Relaxed surfaces of Hf2NaN3 (P-3m1)

Miller indices refer to the conventional cell with roughly a = 3.2 Å, c = 8.3 Å. A slab's termination, or an adsorbate's site, needn't be the most stable one. Unless it was free, the lattice is the bulk crystal's, which may come from another functional.

A (0001) slab (8 Hf, 12 N and 4 Na atoms), relaxed in r2SCAN:
24
Lattice="3.2381 0 0 0 5.6086 0 0 0 31.6314" pbc="T T F"
Na 0 5.56 7.797
N 1.619 0.906 9.242
N 0 3.772 9.311
Hf 0 1.9 10.185
Hf 1.619 4.66 10.287
N 1.619 2.794 11.645
N 0 0.01 11.677
Hf 1.619 0.937 13.072
Hf 0 3.737 13.093
N 0 1.873 14.054
N 1.619 4.671 14.053
Na 0 0.005 15.813
Na 1.619 2.799 15.818
N 1.619 0.931 17.577
N 0 3.742 17.579
Hf 1.619 4.676 18.538
Hf 0 1.868 18.56
N 0 0.01 19.986
N 1.619 2.795 19.954
Hf 0 3.752 21.344
Hf 1.619 0.904 21.447
N 1.619 4.641 22.32
N 0 1.898 22.389
Na 1.619 2.853 23.834

A (0001) slab (4 Hf, 6 N and 2 Na atoms), relaxed in r2SCAN with the first 4 atoms held:
12
Lattice="3.2381 0 0 -1.6191 2.8043 0 0 0 29.8662" pbc="T T F"
N 0 1.87 12.285
Na 0 0 14.051
N 1.619 0.935 15.816
Hf 0 1.87 16.786
N 1.619 0.935 7.611
Hf 0 1.87 8.4
N 0 0 9.947
Hf 1.619 0.935 11.267
N 0 0 18.238
Hf 1.619 0.935 19.627
N 0 1.87 20.629
Na 0 0 22.333
